Relaxed structures: P-62m Pd2Si(10-10) on Pmmn Cu3Ge(001)

4 cells of Pd2Si(10-10) on 4 of Cu3Ge(001), with [0001] along [110]; the film is strained by +0.9% and −4.8% in the plane and +2.9% along its normal. The learned potential PET-MAD placed the film on the substrate, for up to three pairs of terminations. DFT then relaxed up to 6 Å on each side of the interface, with the rest of the substrate held and the rest of the film rigid, and the same atoms of each slab alone.

The interface (72 Cu, 24 Ge, 72 Pd and 36 Si atoms), relaxed in r2SCAN+rVV10:
204
Lattice="4.1576 5.2182 0 -8.3152 10.4363 0 0 0 43.2" pbc="T T F"
Ge -2.079 5.219 6.966
Ge 2.078 5.219 6.966
Ge -6.237 10.437 6.966
Ge -2.079 10.437 6.966
Cu -2.079 2.61 7.063
Cu 2.078 2.61 7.063
Cu -6.237 7.828 7.063
Cu -2.079 7.828 7.063
Cu 0 1.285 7.647
Cu 0 3.938 7.649
Cu -4.157 6.503 7.647
Cu 0 6.503 7.647
Cu -4.158 9.156 7.649
Cu 0 9.156 7.649
Cu -4.157 11.721 7.647
Cu -4.158 14.374 7.649
Cu -2.079 3.937 9.197
Cu 2.078 3.937 9.197
Cu -2.079 6.503 9.198
Cu 2.078 6.503 9.198
Cu -6.237 9.155 9.197
Cu -2.079 9.155 9.197
Cu -6.237 11.721 9.198
Cu -2.079 11.721 9.198
Cu -0.002 0.004 9.901
Ge 0.001 2.612 9.857
Cu -4.159 5.222 9.901
Cu -0.002 5.222 9.901
Ge -4.156 7.83 9.857
Ge 0.001 7.83 9.857
Cu -4.159 10.44 9.901
Ge -4.156 13.048 9.857
Cu -2.078 2.609 11.376
Cu 2.079 2.609 11.376
Cu -6.236 7.827 11.376
Cu -2.078 7.827 11.376
Ge -2.078 5.217 11.455
Ge 2.08 5.217 11.455
Ge -6.236 10.435 11.455
Ge -2.078 10.435 11.455
Cu 0 1.298 12.13
Cu 0 3.92 12.13
Cu -4.158 6.516 12.13
Cu 0 6.516 12.13
Cu -4.158 9.138 12.13
Cu 0 9.138 12.13
Cu -4.158 11.734 12.13
Cu -4.158 14.356 12.13
Cu -2.079 3.907 13.608
Cu 2.079 3.907 13.608
Cu -2.079 6.529 13.608
Cu 2.079 6.529 13.608
Cu -6.236 9.125 13.608
Cu -2.079 9.125 13.608
Cu -6.236 11.747 13.608
Cu -2.079 11.747 13.608
Cu -4.167 5.239 14.329
Cu 0.012 5.207 14.321
Ge -4.162 7.821 14.318
Ge 0.002 7.833 14.308
Cu -4.16 10.436 14.331
Ge -4.175 13.054 14.321
Cu -0.009 0.025 14.359
Ge 0.015 2.607 14.357
Cu -2.125 12.982 15.836
Cu -2.027 2.591 15.932
Cu 2.056 2.586 15.933
Ge -2.074 5.247 15.863
Ge 2.103 5.255 15.948
Cu -2.069 7.815 15.906
Ge -2.103 10.416 15.935
Ge -6.276 10.469 15.901
Cu 0.014 6.492 16.494
Cu -4.173 9.08 16.524
Cu 0.014 9.209 16.481
Cu 0.027 3.934 16.577
Cu -4.157 6.533 16.61
Cu -4.202 11.682 16.595
Cu -4.221 14.395 16.581
Cu 0.024 1.295 16.839
Cu -6.304 9.112 17.914
Cu -2.056 3.994 18.066
Cu 2.124 3.982 18.172
Cu -2.149 9.066 18.234
Cu -2.178 11.644 18.193
Cu -2.11 6.514 18.279
Cu 2.211 6.637 18.38
Ge -0.035 7.904 18.438
Cu -6.268 11.706 18.366
Cu 0.14 5.39 18.737
Cu -4.225 10.207 18.687
Ge -4.147 13.029 18.658
Ge -4.343 7.719 18.797
Cu -0.042 10.422 18.756
Ge 0.054 2.892 18.856
Cu -4.189 15.584 19.138
Pd -6.403 8.719 20.416
Pd -1.565 4.816 20.509
Pd 0.791 7.434 20.644
Si -1.65 7.193 20.71
Pd -4.579 11.573 20.682
Pd 1.632 4.785 20.904
Pd -3.459 8.78 20.882
Si -6.89 11.087 20.869
Pd -1.642 11.169 20.873
Si 0.266 9.755 20.97
Si -4.715 13.962 20.99
Pd -0.548 1.999 21.064
Si -0.098 3.905 22.494
Pd -3.314 6.381 22.501
Si -5.22 7.808 22.476
Pd 1.912 2.44 22.571
Pd -0.508 6.224 22.74
Si 1.909 6.514 22.737
Pd -1.254 8.919 22.678
Si -3.258 10.491 22.656
Pd -2.533 3.692 22.835
Pd 3.925 5.055 22.842
Pd -5.701 10.133 22.766
Pd -3.454 12.896 22.783
Pd -0.443 2.181 24.201
Pd 1.539 4.653 24.201
Pd -3.604 8.612 24.175
Pd -1.469 11.26 24.155
Si -1.72 7.188 24.619
Si 0.382 9.838 24.642
Si -6.875 11.154 24.632
Si -4.815 13.73 24.634
Pd -4.239 11.233 24.93
Pd -1.151 4.726 24.998
Pd 0.943 7.275 24.97
Pd -6.274 8.593 25.036
Pd 1.401 2.79 26.187
Pd 3.48 5.399 26.187
Pd -3.796 6.704 26.187
Pd -1.717 9.313 26.187
Si -1.183 2.659 26.515
Si 0.895 5.269 26.515
Si -4.301 9.182 26.515
Si -2.223 11.791 26.515
Pd -3.1 4.091 26.88
Pd -1.021 6.7 26.88
Pd -6.218 10.614 26.88
Pd -4.139 13.223 26.88
Pd 0.031 1.738 28.435
Pd 2.11 4.347 28.435
Pd -0.716 4.382 28.431
Si -2.738 5.905 28.434
Pd 1.363 6.991 28.431
Pd -5.913 8.296 28.431
Pd -3.087 8.26 28.435
Si -0.659 8.514 28.434
Pd -3.834 10.905 28.431
Pd -1.009 10.869 28.435
Si -5.856 12.427 28.434
Si -3.777 15.036 28.434
Pd -3.098 4.088 29.985
Pd -1.019 6.697 29.985
Pd -6.216 10.611 29.985
Pd -4.137 13.22 29.985
Si -1.183 2.661 30.352
Si 0.896 5.27 30.352
Si -4.301 9.183 30.352
Si -2.222 11.793 30.352
Pd 1.405 2.788 30.681
Pd 3.483 5.397 30.681
Pd -3.792 6.702 30.681
Pd -1.714 9.311 30.681
Pd -1.147 4.707 31.881
Pd 0.932 7.316 31.881
Pd -6.343 8.621 31.881
Pd -4.265 11.23 31.881
Si -1.702 7.225 32.246
Si 0.377 9.834 32.246
Si -6.899 11.138 32.246
Si -4.82 13.747 32.246
Pd -0.483 2.12 32.652
Pd 1.595 4.729 32.652
Pd -3.602 8.643 32.652
Pd -1.523 11.252 32.652
Pd -2.53 3.664 34.074
Pd -0.451 6.273 34.074
Pd -5.648 10.187 34.074
Pd -3.569 12.796 34.074
Pd 1.872 2.435 34.222
Pd 3.95 5.044 34.222
Pd -3.325 6.348 34.222
Pd -1.246 8.957 34.222
Si -0.112 3.918 34.269
Si 1.967 6.527 34.269
Si -5.309 7.832 34.269
Si -3.23 10.441 34.269
Pd -0.528 2.144 35.817
Pd 1.551 4.753 35.817
Pd -3.646 8.667 35.817
Pd -1.567 11.276 35.817
Si -1.713 7.239 35.98
Si 0.366 9.848 35.98
Si -6.91 11.153 35.98
Si -4.831 13.762 35.98
Pd -1.431 4.904 36.29
Pd 0.648 7.513 36.29
Pd -6.628 8.817 36.29
Pd -4.549 11.426 36.29

The strained slab of P-62m Pd2Si(10-10) alone (72 Pd and 36 Si atoms), relaxed in r2SCAN+rVV10:
108
Lattice="4.1576 5.2182 0 -8.3152 10.4363 0 0 0 28.8" pbc="T T F"
Pd -1.542 5.007 6.645
Pd 0.701 7.498 6.551
Pd -6.748 8.925 6.614
Pd -4.514 11.425 6.581
Si -1.657 7.377 6.895
Si 0.254 9.785 6.891
Si -6.859 11.315 6.884
Si -4.966 13.695 6.892
Pd -0.474 2.297 7.048
Pd 1.439 4.686 7.068
Pd -3.596 8.772 7.067
Pd -1.649 11.233 7.065
Pd 3.934 5.086 8.433
Pd -3.339 6.371 8.482
Si 1.96 6.559 8.479
Si -5.362 7.891 8.47
Si -0.183 3.985 8.687
Si -3.262 10.487 8.69
Pd 1.839 2.461 8.823
Pd -2.6 3.684 8.81
Pd -0.463 6.349 8.803
Pd -1.278 8.994 8.805
Pd -5.68 10.243 8.797
Pd -3.627 12.842 8.804
Pd -0.552 2.078 10.18
Pd 1.638 4.82 10.181
Pd -3.679 8.593 10.178
Pd -1.479 11.357 10.184
Si -1.748 7.224 10.629
Si 0.366 9.882 10.632
Si -6.952 11.129 10.629
Si -4.823 13.797 10.632
Pd -1.11 4.705 10.977
Pd 0.933 7.338 11.019
Pd -6.38 8.67 10.974
Pd -4.193 11.203 11.009
Pd 1.385 2.819 12.186
Pd 3.464 5.428 12.186
Pd -3.812 6.732 12.186
Pd -1.733 9.342 12.186
Si -1.199 2.688 12.514
Si 0.88 5.297 12.514
Si -4.317 9.211 12.514
Si -2.238 11.82 12.514
Pd -3.115 4.12 12.879
Pd -1.037 6.729 12.879
Pd -6.234 10.642 12.879
Pd -4.155 13.251 12.879
Pd 0.015 1.766 14.434
Pd -0.731 4.411 14.43
Pd 2.094 4.375 14.434
Si -2.754 5.933 14.433
Pd 1.347 7.02 14.43
Pd -5.928 8.325 14.43
Pd -3.103 8.289 14.434
Si -0.675 8.542 14.433
Pd -3.849 10.934 14.43
Pd -1.024 10.898 14.434
Si -5.872 12.456 14.433
Si -3.793 15.065 14.433
Pd -3.114 4.117 15.983
Pd -1.035 6.726 15.983
Pd -6.232 10.639 15.983
Pd -4.153 13.248 15.983
Si -1.198 2.689 16.351
Si 0.88 5.298 16.351
Si -4.317 9.212 16.351
Si -2.238 11.821 16.351
Pd 1.389 2.817 16.68
Pd 3.468 5.426 16.68
Pd -3.808 6.731 16.68
Pd -1.729 9.34 16.68
Pd -1.162 4.736 17.879
Pd 0.917 7.345 17.879
Pd -6.359 8.65 17.879
Pd -4.28 11.259 17.879
Si -1.718 7.253 18.245
Si 0.361 9.863 18.245
Si -6.915 11.167 18.245
Si -4.836 13.776 18.245
Pd -0.499 2.149 18.651
Pd 1.58 4.758 18.651
Pd -3.617 8.672 18.651
Pd -1.539 11.281 18.651
Pd -2.545 3.693 20.073
Pd -0.467 6.302 20.073
Pd -5.664 10.215 20.073
Pd -3.585 12.824 20.073
Pd 1.856 2.463 20.221
Pd 3.935 5.072 20.221
Pd -3.341 6.377 20.221
Pd -1.262 8.986 20.221
Si -0.128 3.947 20.268
Si 1.951 6.556 20.268
Si -5.325 7.861 20.268
Si -3.246 10.47 20.268
Pd -0.543 2.173 21.816
Pd 1.536 4.782 21.816
Pd -3.662 8.696 21.816
Pd -1.583 11.305 21.816
Si -1.728 7.268 21.979
Si 0.35 9.877 21.979
Si -6.925 11.181 21.979
Si -4.846 13.79 21.979
Pd -1.447 4.932 22.289
Pd 0.632 7.541 22.289
Pd -6.644 8.846 22.289
Pd -4.565 11.455 22.289

The interface (72 Cu, 24 Ge, 72 Pd and 36 Si atoms), relaxed in r2SCAN+rVV10:
204
Lattice="4.1576 5.2182 0 -8.3152 10.4363 0 0 0 43.2" pbc="T T F"
Cu -2.08 3.91 7.053
Cu 2.078 3.91 7.053
Cu -2.079 6.526 7.054
Cu 2.078 6.526 7.054
Cu -6.237 9.129 7.053
Cu -2.08 9.129 7.053
Cu -6.237 11.744 7.054
Cu -2.079 11.744 7.054
Ge -0.001 2.611 7.407
Ge -4.158 7.829 7.407
Ge -0.001 7.829 7.407
Ge -4.158 13.047 7.407
Cu 0.001 0.002 7.569
Cu -4.157 5.22 7.569
Cu 0.001 5.22 7.569
Cu -4.157 10.438 7.569
Cu 2.076 2.609 9.204
Ge -2.079 5.218 9.196
Ge 2.078 5.218 9.196
Cu -2.081 7.828 9.204
Cu 2.076 7.828 9.204
Ge -6.237 10.436 9.196
Ge -2.079 10.436 9.196
Cu -2.081 13.046 9.204
Cu -0.002 1.315 9.818
Cu -0.004 3.904 9.817
Cu -4.16 6.533 9.818
Cu -0.002 6.533 9.818
Cu -4.161 9.122 9.817
Cu -0.004 9.122 9.817
Cu -4.16 11.751 9.818
Cu -4.161 14.34 9.817
Cu -2.081 3.916 11.365
Cu 2.077 3.916 11.365
Cu -2.08 6.521 11.366
Cu 2.078 6.521 11.366
Cu -6.238 9.134 11.365
Cu -2.081 9.134 11.365
Cu -6.237 11.739 11.366
Cu -2.08 11.739 11.366
Ge 0 2.609 12.034
Ge -4.158 7.827 12.034
Ge 0 7.827 12.034
Ge -4.158 13.045 12.034
Cu 0 0 12.076
Cu -4.158 5.218 12.076
Cu 0 5.218 12.076
Cu -4.158 10.436 12.076
Cu -2.079 2.609 13.562
Cu 2.079 2.609 13.562
Ge -2.079 5.218 13.604
Ge 2.079 5.218 13.604
Cu -6.236 7.827 13.562
Cu -2.079 7.827 13.562
Ge -6.236 10.436 13.604
Ge -2.079 10.436 13.604
Cu 0.012 1.308 14.312
Cu 0.024 3.914 14.329
Cu -4.166 6.536 14.301
Cu 0.012 6.51 14.285
Cu -4.147 9.116 14.299
Cu -0.009 9.145 14.297
Cu -4.17 11.733 14.303
Cu -4.18 14.352 14.311
Cu -2.058 3.937 15.801
Cu -2.07 6.553 15.798
Cu 2.102 6.569 15.811
Cu -6.258 9.058 15.767
Cu -2.105 11.717 15.835
Cu -6.229 11.789 15.84
Cu 2.086 3.931 15.892
Cu -2.058 9.1 15.876
Cu -4.131 5.276 16.427
Ge 0.021 7.808 16.406
Cu -0.029 0.064 16.52
Cu -0.003 5.264 16.504
Ge -4.17 7.819 16.538
Cu -4.156 10.348 16.46
Ge -4.169 13.019 16.516
Ge 0.041 2.627 16.551
Ge -6.295 10.349 17.863
Cu -1.87 2.71 18.119
Ge 2.157 5.346 18.143
Ge -2.089 5.21 18.183
Ge -2.236 10.374 18.216
Cu 2.058 2.599 18.314
Cu -2.134 7.737 18.325
Cu -2.274 12.928 18.265
Cu -0.163 9.183 18.44
Cu 0.246 6.739 18.644
Cu -4.324 11.49 18.613
Cu 0.11 4.121 18.694
Cu -4.27 6.455 18.668
Cu -4.174 14.46 18.663
Cu -4.334 8.936 18.808
Cu -0.026 1.368 19.256
Pd -6.26 10.133 20.337
Pd -1.302 6.143 20.485
Pd 1.232 8.756 20.455
Si -1.269 8.573 20.624
Pd -4.243 12.832 20.636
Pd 1.773 6.018 20.847
Pd -5.511 7.335 20.846
Pd -3.179 10.117 20.812
Si -6.587 12.536 20.767
Si -3.661 5.818 20.877
Si -4.529 15.16 20.916
Pd -0.182 3.474 21.083
Si -4.914 9.157 22.331
Pd -2.993 7.704 22.367
Pd 0.038 1.156 22.63
Si -1.928 2.626 22.571
Pd 2.231 3.769 22.616
Si 0.151 5.29 22.568
Pd -0.172 7.634 22.626
Pd -0.999 10.281 22.632
Si -2.983 11.816 22.607
Pd -5.44 11.455 22.687
Pd -3.147 14.227 22.721
Pd -2.302 4.998 22.759
Pd -0.178 3.465 24.13
Pd 1.878 6.039 24.137
Pd -5.315 7.414 24.07
Pd -3.342 9.917 24.093
Si -1.421 8.535 24.532
Si -4.481 15.101 24.55
Si -3.501 5.956 24.569
Si -6.61 12.446 24.558
Pd -0.848 6.068 24.878
Pd 1.235 8.614 24.906
Pd -3.944 12.556 24.854
Pd -5.994 9.938 24.968
Pd -0.384 1.518 26.11
Pd 1.695 4.127 26.11
Pd -3.502 8.04 26.11
Pd -1.423 10.649 26.11
Si -0.889 3.996 26.438
Si 1.19 6.605 26.438
Si -6.086 7.91 26.438
Si -4.007 10.519 26.438
Pd -2.806 5.428 26.803
Pd -0.727 8.037 26.803
Pd -5.924 11.95 26.803
Pd -3.845 14.559 26.803
Pd 0.325 3.074 28.357
Pd -0.422 5.719 28.353
Pd 2.404 5.683 28.357
Pd -4.872 6.988 28.357
Si -2.444 7.241 28.356
Pd 1.657 8.328 28.353
Pd -5.619 9.633 28.353
Pd -2.793 9.597 28.357
Si -0.365 9.85 28.356
Si -7.641 11.155 28.356
Pd -3.54 12.242 28.353
Si -5.562 13.764 28.356
Pd -2.804 5.424 29.907
Pd -0.725 8.034 29.907
Pd -5.922 11.947 29.907
Pd -3.843 14.556 29.907
Si -0.889 3.997 30.275
Si 1.19 6.606 30.275
Si -6.086 7.911 30.275
Si -4.007 10.52 30.275
Pd -0.38 1.516 30.603
Pd 1.699 4.125 30.603
Pd -3.498 8.038 30.603
Pd -1.42 10.648 30.603
Pd -0.852 6.044 31.803
Pd 1.226 8.653 31.803
Pd -6.049 9.958 31.803
Pd -3.971 12.567 31.803
Si -3.486 5.952 32.169
Si -1.408 8.561 32.169
Si -6.605 12.475 32.169
Si -4.526 15.084 32.169
Pd -0.189 3.457 32.575
Pd 1.89 6.066 32.575
Pd -5.386 7.371 32.575
Pd -3.308 9.98 32.575
Pd -2.236 5.001 33.997
Pd -0.157 7.61 33.997
Pd -5.354 11.523 33.997
Pd -3.275 14.132 33.997
Pd 0.087 1.162 34.144
Pd 2.166 3.771 34.144
Pd -3.031 7.685 34.144
Pd -0.952 10.294 34.144
Si -1.897 2.646 34.191
Si 0.182 5.255 34.191
Si -5.015 9.168 34.191
Si -2.936 11.778 34.191
Pd -0.233 3.481 35.74
Pd 1.845 6.09 35.74
Pd -5.431 7.394 35.74
Pd -3.352 10.004 35.74
Si -3.497 5.966 35.903
Si -1.419 8.576 35.903
Si -6.615 12.489 35.903
Si -4.537 15.098 35.903
Pd -1.137 6.24 36.212
Pd 0.942 8.849 36.212
Pd -6.334 10.154 36.212
Pd -4.255 12.763 36.212

The interface (72 Cu, 24 Ge, 72 Pd and 36 Si atoms), relaxed in r2SCAN+rVV10:
204
Lattice="4.1576 5.2182 0 -8.3152 10.4363 0 0 0 43.2" pbc="T T F"
Ge -2.079 5.219 7.027
Ge 2.078 5.219 7.027
Ge -6.237 10.437 7.027
Ge -2.079 10.437 7.027
Cu -2.079 2.61 7.124
Cu 2.078 2.61 7.124
Cu -6.237 7.828 7.124
Cu -2.079 7.828 7.124
Cu 0 1.285 7.708
Cu 0 3.938 7.71
Cu -4.157 6.503 7.708
Cu 0 6.503 7.708
Cu -4.158 9.156 7.71
Cu 0 9.156 7.71
Cu -4.157 11.721 7.708
Cu -4.158 14.374 7.71
Cu -2.079 3.937 9.258
Cu 2.078 3.937 9.258
Cu -2.079 6.503 9.259
Cu 2.078 6.503 9.259
Cu -6.237 9.155 9.258
Cu -2.079 9.155 9.258
Cu -6.237 11.721 9.259
Cu -2.079 11.721 9.259
Ge 0.001 2.612 9.918
Ge -4.156 7.83 9.918
Ge 0.001 7.83 9.918
Ge -4.156 13.048 9.918
Cu -0.002 0.004 9.962
Cu -4.159 5.222 9.962
Cu -0.002 5.222 9.962
Cu -4.159 10.44 9.962
Cu -2.078 2.609 11.437
Cu 2.079 2.609 11.437
Cu -6.236 7.827 11.437
Cu -2.078 7.827 11.437
Ge -2.078 5.217 11.517
Ge 2.08 5.217 11.517
Ge -6.236 10.435 11.517
Ge -2.078 10.435 11.517
Cu 0 1.298 12.191
Cu 0 3.92 12.191
Cu -4.158 6.516 12.191
Cu 0 6.516 12.191
Cu -4.158 9.138 12.191
Cu 0 9.138 12.191
Cu -4.158 11.734 12.191
Cu -4.158 14.356 12.191
Cu -2.079 3.907 13.669
Cu 2.079 3.907 13.669
Cu -2.079 6.529 13.669
Cu 2.079 6.529 13.669
Cu -6.236 9.125 13.669
Cu -2.079 9.125 13.669
Cu -6.236 11.747 13.669
Cu -2.079 11.747 13.669
Cu 0.004 0.007 14.394
Ge 0.016 2.6 14.385
Cu 0.008 5.23 14.387
Ge -4.174 7.828 14.399
Ge -0.006 7.833 14.389
Cu -4.149 10.447 14.406
Cu -0.02 10.422 14.409
Ge -4.152 13.039 14.41
Ge -2.097 5.176 15.931
Cu -2.103 7.771 15.9
Cu 2.081 7.819 15.916
Ge -6.198 10.489 15.948
Ge 2.093 5.253 15.983
Ge -2.112 10.42 16.025
Cu -6.187 13.033 16.044
Cu -2.1 12.985 15.969
Cu 0.023 3.916 16.535
Cu 0.012 1.292 16.648
Cu 0.021 6.52 16.633
Cu -4.137 9.123 16.646
Cu -4.117 14.39 16.603
Cu -4.223 6.442 16.662
Cu -0.021 9.071 16.692
Cu -4.174 11.723 16.855
Cu -6.128 9.216 18.037
Cu -2.196 6.395 18.11
Cu -2.13 8.985 18.131
Cu -2.079 3.934 18.164
Cu 2.223 4.056 18.226
Cu 2.056 6.676 18.341
Cu -2.219 11.672 18.388
Cu -6.02 11.835 18.518
Ge 0.107 2.723 18.667
Cu 0.087 5.133 18.687
Ge -4.198 7.624 18.837
Ge -0.262 7.588 18.878
Cu -0.119 10.276 18.878
Ge -3.961 13.56 18.891
Cu 0.059 0.341 18.963
Cu -4.091 10.119 19.109
Pd 1.145 8.555 20.541
Pd -1.414 5.819 20.585
Pd -6.41 9.821 20.578
Pd -4.391 12.1 20.668
Si 2.789 6.812 20.791
Pd -1.92 8.596 20.798
Si -2.325 10.915 20.786
Pd 3.059 4.374 20.928
Si 0.615 4.513 20.947
Pd 1.033 2.11 20.956
Si -4.423 8.537 21.097
Pd -4.115 5.985 21.228
Pd -2.279 12.886 22.425
Pd -1.194 3.759 22.475
Pd 0.644 6.534 22.471
Pd -4.635 10.382 22.68
Si 0.339 9.013 22.753
Si -7.086 10.091 22.837
Si -4.907 12.902 22.834
Si -1.84 6.226 22.862
Pd -0.652 1.087 23.069
Pd -1.735 10.2 23.134
Pd 1.499 3.853 23.179
Pd -3.597 7.805 23.208
Pd -6.546 11.876 24.635
Si -0.209 2.934 24.679
Pd -0.594 5.307 24.735
Pd -3.444 5.4 24.668
Si 1.811 5.642 24.745
Si -5.405 6.854 24.659
Pd 1.521 7.992 24.707
Pd -3.672 11.927 24.736
Pd -4.474 14.542 24.733
Pd -1.28 7.973 24.801
Pd -5.834 9.182 24.775
Si -3.396 9.557 24.804
Pd -0.586 1.16 26.272
Pd 1.492 3.769 26.272
Pd -3.705 7.683 26.272
Pd -1.626 10.292 26.272
Si -1.789 6.256 26.64
Si 0.289 8.865 26.64
Si -6.986 10.169 26.64
Si -4.908 12.779 26.64
Pd -1.281 3.774 26.968
Pd 0.798 6.383 26.968
Pd -4.399 10.297 26.968
Pd -2.32 12.906 26.968
Pd 1.314 1.819 28.239
Pd 3.393 4.428 28.239
Pd -3.883 5.733 28.239
Pd -1.804 8.342 28.239
Si -1.27 1.689 28.567
Si 0.809 4.298 28.567
Si -4.388 8.211 28.567
Si -2.31 10.82 28.567
Pd -1.108 5.729 28.932
Pd 0.971 8.338 28.932
Pd -6.305 9.643 28.932
Pd -4.226 12.252 28.932
Pd -0.056 0.767 30.486
Pd -0.802 3.412 30.482
Pd 2.023 3.376 30.486
Si -2.825 4.934 30.485
Pd 1.276 6.021 30.482
Pd -3.174 7.289 30.486
Si -0.746 7.543 30.485
Pd -3.921 9.934 30.482
Pd -1.096 9.899 30.486
Si -5.943 11.457 30.485
Pd -1.842 12.543 30.482
Si -3.864 14.066 30.485
Pd -1.109 5.723 32.035
Pd 0.97 8.332 32.035
Pd -6.306 9.637 32.035
Pd -4.227 12.246 32.035
Si -1.264 1.686 32.378
Si 0.815 4.295 32.378
Si -4.382 8.208 32.378
Si -2.304 10.818 32.378
Pd 1.317 1.811 32.7
Pd 3.395 4.42 32.7
Pd -3.88 5.724 32.7
Pd -1.801 8.333 32.7
Pd -1.258 3.754 33.967
Pd 0.821 6.363 33.967
Pd -4.376 10.277 33.967
Pd -2.297 12.886 33.967
Si -1.739 6.208 34.345
Si 0.34 8.817 34.345
Si -6.936 10.121 34.345
Si -4.857 12.73 34.345
Pd -0.568 1.147 34.65
Pd 1.511 3.756 34.65
Pd -3.686 7.67 34.65
Pd -1.607 10.279 34.65
Pd -3.316 5.305 35.962
Pd -1.237 7.915 35.962
Pd -6.434 11.828 35.962
Pd -4.356 14.437 35.962
Si -0.123 2.895 36.199
Si 1.955 5.504 36.199
Si -5.32 6.808 36.199
Si -3.242 9.417 36.199
Pd -0.42 5.23 36.254
Pd 1.659 7.839 36.254
Pd -5.617 9.144 36.254
Pd -3.539 11.753 36.254

The strained slab of P-62m Pd2Si(10-10) alone (72 Pd and 36 Si atoms), relaxed in r2SCAN+rVV10:
108
Lattice="4.1576 5.2182 0 -8.3152 10.4363 0 0 0 28.8" pbc="T T F"
Pd -1.208 5.641 6.553
Pd 1.049 8.491 6.576
Pd -6.198 9.833 6.581
Pd -4.371 12.161 6.6
Si 0.856 4.457 6.963
Si 2.706 6.833 6.988
Si -4.277 8.43 6.989
Si -2.508 10.691 7.002
Pd 0.946 2.017 7.099
Pd 3.385 4.469 7.112
Pd -4.158 5.908 7.174
Pd -1.786 8.346 7.168
Pd -2.196 12.849 8.336
Pd -1.109 3.684 8.442
Pd 0.671 6.471 8.524
Pd -4.469 10.357 8.643
Si -1.859 6.182 8.721
Si 0.34 8.974 8.729
Si -7.053 10.101 8.723
Si -4.76 12.923 8.762
Pd -0.636 1.073 9.232
Pd 1.59 3.821 9.191
Pd -3.622 7.74 9.23
Pd -1.677 10.218 9.245
Pd -6.492 11.888 10.649
Si -0.177 2.955 10.672
Pd -0.643 5.303 10.702
Pd -3.43 5.389 10.68
Si -5.399 6.888 10.67
Pd 1.531 8.009 10.694
Pd -5.859 9.211 10.709
Pd -3.649 11.936 10.718
Si 1.763 5.642 10.752
Pd -1.277 7.957 10.818
Si -3.415 9.55 10.782
Pd -4.465 14.51 10.815
Pd -0.599 1.171 12.258
Pd 1.48 3.781 12.258
Pd -3.717 7.694 12.258
Pd -1.638 10.303 12.258
Si -1.802 6.267 12.626
Si 0.277 8.876 12.626
Si -6.999 10.181 12.626
Si -4.92 12.79 12.626
Pd -1.293 3.786 12.954
Pd 0.785 6.395 12.954
Pd -4.412 10.308 12.954
Pd -2.333 12.917 12.954
Pd 1.302 1.831 14.224
Pd 3.38 4.44 14.224
Pd -3.895 5.744 14.224
Pd -1.817 8.354 14.224
Si -1.283 1.7 14.552
Si 0.796 4.309 14.552
Si -4.401 8.223 14.552
Si -2.322 10.832 14.552
Pd -1.12 5.741 14.917
Pd 0.958 8.35 14.917
Pd -6.317 9.654 14.917
Pd -4.239 12.263 14.917
Pd -0.069 0.778 16.472
Pd -0.815 3.423 16.468
Pd 2.01 3.387 16.472
Si -2.837 4.945 16.471
Pd 1.264 6.032 16.468
Pd -3.187 7.301 16.472
Si -0.759 7.554 16.471
Pd -3.933 9.945 16.468
Pd -1.108 9.91 16.472
Si -5.956 11.468 16.471
Pd -1.855 12.555 16.468
Si -3.877 14.077 16.471
Pd -1.121 5.734 18.021
Pd 0.957 8.343 18.021
Pd -6.318 9.648 18.021
Pd -4.24 12.257 18.021
Si -1.277 1.697 18.364
Si 0.802 4.306 18.364
Si -4.395 8.22 18.364
Si -2.316 10.829 18.364
Pd 1.304 1.822 18.686
Pd 3.383 4.431 18.686
Pd -3.893 5.735 18.686
Pd -1.814 8.345 18.686
Pd -1.271 3.765 19.953
Pd 0.808 6.374 19.953
Pd -4.389 10.288 19.953
Pd -2.31 12.897 19.953
Si -1.752 6.219 20.331
Si 0.327 8.828 20.331
Si -6.949 10.133 20.331
Si -4.87 12.742 20.331
Pd -0.58 1.159 20.635
Pd 1.499 3.768 20.635
Pd -3.699 7.681 20.635
Pd -1.62 10.29 20.635
Pd -3.329 5.317 21.948
Pd -1.25 7.926 21.948
Pd -6.447 11.839 21.948
Pd -4.368 14.448 21.948
Si -0.136 2.906 22.184
Pd -0.433 5.241 22.239
Si 1.943 5.515 22.184
Si -5.333 6.82 22.184
Pd 1.646 7.85 22.239
Pd -5.63 9.155 22.239
Si -3.254 9.429 22.184
Pd -3.551 11.764 22.239
